Relaxed point defects in Pd6SnCa (P4/mmm)

Each is one defect in a periodic cell, named by the atoms that it adds and removes. Nearby atoms may have rearranged, and its site needn't be the most stable one. Unless it was free, the lattice is the bulk crystal's, which may come from another functional.

One interstitial C atom (CCa4Pd24Sn4), relaxed in r2SCAN with the lattice free:
33
Lattice="-4.0743 -4.0743 0 -4.0743 0 16.1146 0 -0.0001 -32.2292" pbc="T T T"
Pd -4.098 -2.064 -19.951
Pd -2.06 -0.026 -19.951
Pd -4.098 -2.063 -16.094
Pd -2.061 -0.026 -16.094
Pd -4.098 -0.026 -14.153
Sn -6.136 -2.063 -14.131
Pd -4.098 -2.062 -12.236
Pd -2.062 -0.026 -12.236
Ca -6.136 -2.063 -10.173
Pd -4.098 -0.026 -10.152
Pd -4.098 -2.098 -8.036
C -4.098 -0.026 -8.036
Pd -2.027 -0.026 -8.036
Ca -6.136 -2.063 -5.899
Pd -4.098 -0.026 -5.921
Pd -4.098 -2.062 -3.836
Pd -2.062 -0.026 -3.836
Sn -6.136 -2.063 -1.942
Pd -4.098 -0.026 -1.92
Pd -4.098 -2.063 0.021
Pd -2.061 -0.026 0.021
Sn -6.136 -2.063 1.984
Pd -4.098 -0.026 1.966
Pd -4.098 -2.064 3.878
Pd -2.06 -0.026 3.878
Ca -6.136 -2.063 5.941
Pd -4.098 -0.026 5.985
Pd -4.098 -2.028 8.078
Pd -2.096 -0.026 8.078
Ca -6.136 -2.063 10.215
Pd -4.098 -0.026 10.172
Sn -6.136 -2.063 14.173
Pd -4.098 -0.026 14.19
